Relaxed structures: P63/mmc Dy(10-10) on Pnna GeAsSe(001)

8 cells of Dy(10-10) on 3 of GeAsSe(001), with [1-21-6] along [110]; the film is strained by −0.5% and −2.9% in the plane and +1.1% along its normal. The learned potential PET-MAD placed the film on the substrate, for up to three pairs of terminations. DFT then relaxed up to 6 Å on each side of the interface, with the rest of the substrate held and the rest of the film rigid, and the same atoms of each slab alone.

The interface (As48Dy64Ge48Se48), relaxed in r2SCAN+rVV10:
208
Lattice="5.0911 10.1889 0 -10.1823 10.1889 0 0 0 48" pbc="T T F"
Se -0.352 1.583 6.856
Se -7.282 8.609 6.853
Se -2.191 8.609 6.853
Se 2.9 8.609 6.853
Se -5.443 11.772 6.856
Se -0.352 11.772 6.856
As -2.943 4.232 7.131
As -4.689 5.965 7.13
As 0.402 5.965 7.13
As -8.034 14.42 7.131
As -2.943 14.42 7.131
As -4.689 16.154 7.13
Ge -6.359 10.189 8.338
Ge -1.268 10.189 8.338
Ge 3.823 10.189 8.338
Ge 1.03 2.556 8.53
Ge -3.57 7.64 8.531
Ge 1.521 7.64 8.531
Ge -4.061 12.745 8.53
Ge 1.03 12.745 8.53
Ge -3.57 17.829 8.531
Ge -1.27 5.096 8.734
Ge -6.361 15.285 8.734
Ge -1.27 15.285 8.734
As -4.686 9.315 9.935
As 0.406 9.315 9.935
As -8.037 11.068 9.93
As -2.946 11.068 9.93
As 2.145 11.068 9.93
As -4.686 19.503 9.935
Se -0.373 3.491 10.209
Se -2.166 6.698 10.209
Se 2.925 6.698 10.209
Se -5.464 13.68 10.209
Se -0.373 13.68 10.209
Se -2.166 16.887 10.209
Se -2.91 3.502 12.832
Se -4.726 6.687 12.832
Se 0.365 6.687 12.832
Se -8.002 13.691 12.832
Se -2.91 13.691 12.832
Se -4.726 16.876 12.832
As -0.4 0.873 13.067
As -7.237 9.316 13.067
As -2.146 9.316 13.067
As 2.945 9.316 13.067
As -5.491 11.062 13.067
As -0.4 11.062 13.067
Ge -3.818 5.094 14.318
Ge 1.273 5.094 14.318
Ge -3.818 15.283 14.318
Ge -1.496 2.547 14.494
Ge -6.141 7.642 14.494
Ge -1.05 7.642 14.494
Ge -6.587 12.736 14.494
Ge -1.496 12.736 14.494
Ge -6.141 17.831 14.494
Ge -8.909 10.189 14.669
Ge -3.818 10.189 14.669
Ge 1.273 10.189 14.669
As -0.4 4.222 15.92
As -2.146 5.967 15.92
As 2.945 5.967 15.92
As -5.491 14.411 15.92
As -0.4 14.411 15.92
As -2.146 16.156 15.92
Se -4.726 8.597 16.155
Se 0.365 8.597 16.155
Se -8.002 11.781 16.155
Se -2.91 11.781 16.155
Se 2.181 11.781 16.155
Se -4.726 18.786 16.155
Se -0.365 1.592 18.754
Se -7.272 8.597 18.754
Se -2.181 8.597 18.754
Se 2.91 8.597 18.754
Se -5.456 11.781 18.754
Se -0.365 11.781 18.754
As -2.945 4.222 18.989
As -4.691 5.967 18.989
As 0.4 5.967 18.989
As -8.037 14.411 18.989
As -2.945 14.411 18.989
As -4.691 16.156 18.989
Ge -6.364 10.189 20.24
Ge -1.273 10.189 20.24
Ge 3.818 10.189 20.24
Ge 1.05 2.547 20.416
Ge -3.595 7.642 20.416
Ge 1.496 7.642 20.416
Ge -4.041 12.736 20.416
Ge 1.05 12.736 20.416
Ge -3.595 17.831 20.416
Ge -1.273 5.094 20.591
Ge -6.364 15.283 20.591
Ge -1.273 15.283 20.591
As -4.691 9.316 21.842
As 0.4 9.316 21.842
As -8.037 11.062 21.842
As -2.945 11.062 21.842
As 2.146 11.062 21.842
As -4.691 19.505 21.842
Se -0.365 3.502 22.077
Se -2.181 6.687 22.077
Se 2.91 6.687 22.077
Se -5.456 13.691 22.077
Se -0.365 13.691 22.077
Se -2.181 16.876 22.077
Se -5.186 6.125 24.423
As -1.742 9.692 24.505
As -0.379 0.897 24.744
Se -2.696 3.842 24.706
As -7.369 8.84 24.794
As -5.653 10.663 24.809
As 2.932 9.397 24.897
Se -4.88 16.735 25.139
As -0.338 11.642 25.162
Se 0.24 6.469 25.341
Se -7.643 13.87 25.471
Se -3.616 13.209 25.829
Ge -3.686 9.591 26.031
Ge -1.129 2.811 26.117
Ge -3.591 5.575 26.075
Ge -5.861 7.545 26.21
Ge -8.785 10.231 26.207
Ge -1.417 8.065 26.32
Ge 1.087 10.074 26.439
Ge 3.61 7.572 26.487
Ge -6.949 11.824 26.645
Ge 0.583 4.52 26.828
Ge -4.408 15.232 26.98
Ge -1.698 12.317 27.154
As -0.49 14.461 27.712
Se 2.491 12.035 27.822
As -2.208 16.196 27.761
Se -4.939 19.155 27.971
Dy 0.885 7.243 28.084
Dy -4.365 11.505 28.087
Dy -3.602 7.693 28.178
Dy -6.997 14.335 28.254
Se -6.115 9.452 29.015
As -1.416 5.779 29.086
Se 1.09 2.346 29.194
Se 1.48 9.512 29.646
Dy -3.416 3.942 29.655
Dy 4.128 10.772 29.847
Dy -3.168 18.091 29.919
Se -2.616 9.791 30.21
As 2.377 5.819 30.344
As -5.172 13.18 30.254
Dy -1.762 14.81 30.32
Dy 0.107 4.249 31.009
Dy -7.387 11.363 31.038
As -4.644 6.083 31.338
Dy -1.984 7.184 31.397
Dy -0.019 10.914 31.408
Dy -5.047 8.87 31.557
Dy -5.205 15.673 31.568
Dy 2.538 8.153 31.749
Dy -3.103 12.213 31.733
Dy 0.661 13.935 33.105
Dy -4.381 19.239 33.123
Dy -1.958 16.673 33.246
Dy 3.224 11.582 33.328
Dy 2.12 5.319 33.607
Dy -5.617 12.882 33.64
Dy -2.901 9.983 33.849
Dy -0.269 7.855 33.955
Dy -3.818 6.969 34.421
Dy -8.842 12.278 34.435
Dy -1.152 4.604 34.517
Dy -6.344 9.699 34.568
Dy -2.351 13.515 34.698
Dy 0.18 11.009 34.757
Dy -4.932 16.1 34.78
Dy 2.825 8.464 34.891
Dy 0.822 6.493 36.717
Dy -1.723 9.04 36.717
Dy 4.641 10.314 36.717
Dy -4.269 11.587 36.717
Dy 2.095 12.861 36.717
Dy -6.814 14.134 36.717
Dy -0.451 15.408 36.717
Dy -2.996 17.955 36.717
Dy 0.185 3.309 37.824
Dy -2.361 5.856 37.824
Dy -4.906 8.403 37.824
Dy 1.458 9.677 37.824
Dy -7.452 10.95 37.824
Dy -1.088 12.224 37.824
Dy -3.633 14.771 37.824
Dy -6.179 17.318 37.824
Dy 2.093 5.222 39.801
Dy -0.453 7.769 39.801
Dy -2.998 10.316 39.801
Dy 3.366 11.59 39.801
Dy -5.544 12.863 39.801
Dy 0.82 14.137 39.801
Dy -1.725 16.684 39.801
Dy -4.271 19.231 39.801
Dy -1.084 4.584 40.951
Dy -3.63 7.131 40.951
Dy 2.734 8.405 40.951
Dy -6.175 9.679 40.951
Dy 0.189 10.952 40.951
Dy -8.721 12.226 40.951
Dy -2.357 13.5 40.951
Dy -4.902 16.047 40.951

The strained slab of P63/mmc Dy(10-10) alone (Dy64), relaxed in r2SCAN+rVV10:
64
Lattice="5.0911 10.1889 0 -10.1823 10.1889 0 0 0 24" pbc="T T F"
Dy -0.066 6.643 6.79
Dy -2.612 9.19 6.789
Dy 3.752 10.463 6.789
Dy -5.156 11.737 6.789
Dy 1.208 13.011 6.789
Dy -7.702 14.285 6.789
Dy -1.338 15.559 6.789
Dy -3.884 18.105 6.789
Dy -0.702 3.459 7.949
Dy -3.247 6.006 7.95
Dy 3.116 7.28 7.95
Dy -5.793 8.554 7.949
Dy 0.571 9.827 7.949
Dy -8.338 11.101 7.949
Dy -1.975 12.374 7.949
Dy -4.52 14.921 7.949
Dy 1.207 5.37 9.836
Dy -1.338 7.917 9.836
Dy -3.884 10.464 9.836
Dy 2.48 11.738 9.835
Dy -6.43 13.011 9.836
Dy -0.066 14.285 9.835
Dy -2.611 16.832 9.835
Dy -5.157 19.379 9.835
Dy 0.57 2.185 10.936
Dy -1.975 4.732 10.936
Dy -4.521 7.28 10.936
Dy 1.844 8.554 10.936
Dy -7.066 9.827 10.936
Dy -0.702 11.101 10.936
Dy -3.247 13.649 10.936
Dy -5.793 16.196 10.936
Dy -0.067 6.645 13.082
Dy -2.613 9.193 13.082
Dy 3.751 10.466 13.082
Dy -5.159 11.74 13.082
Dy 1.205 13.013 13.082
Dy -7.704 14.287 13.082
Dy -1.34 15.561 13.082
Dy -3.886 18.108 13.082
Dy -0.705 3.461 14.189
Dy -3.25 6.009 14.189
Dy 3.114 7.282 14.189
Dy -5.796 8.556 14.189
Dy 0.568 9.83 14.189
Dy -8.341 11.103 14.189
Dy -1.978 12.377 14.189
Dy -4.523 14.924 14.189
Dy 1.203 5.374 16.166
Dy -1.342 7.922 16.166
Dy -3.888 10.469 16.166
Dy 2.476 11.742 16.166
Dy -6.434 13.016 16.166
Dy -0.07 14.29 16.166
Dy -2.615 16.837 16.166
Dy -5.161 19.384 16.166
Dy 0.572 2.19 17.316
Dy -1.974 4.737 17.316
Dy -4.519 7.284 17.316
Dy 1.845 8.558 17.316
Dy -7.065 9.831 17.316
Dy -0.701 11.105 17.316
Dy -3.246 13.652 17.316
Dy -5.792 16.2 17.316
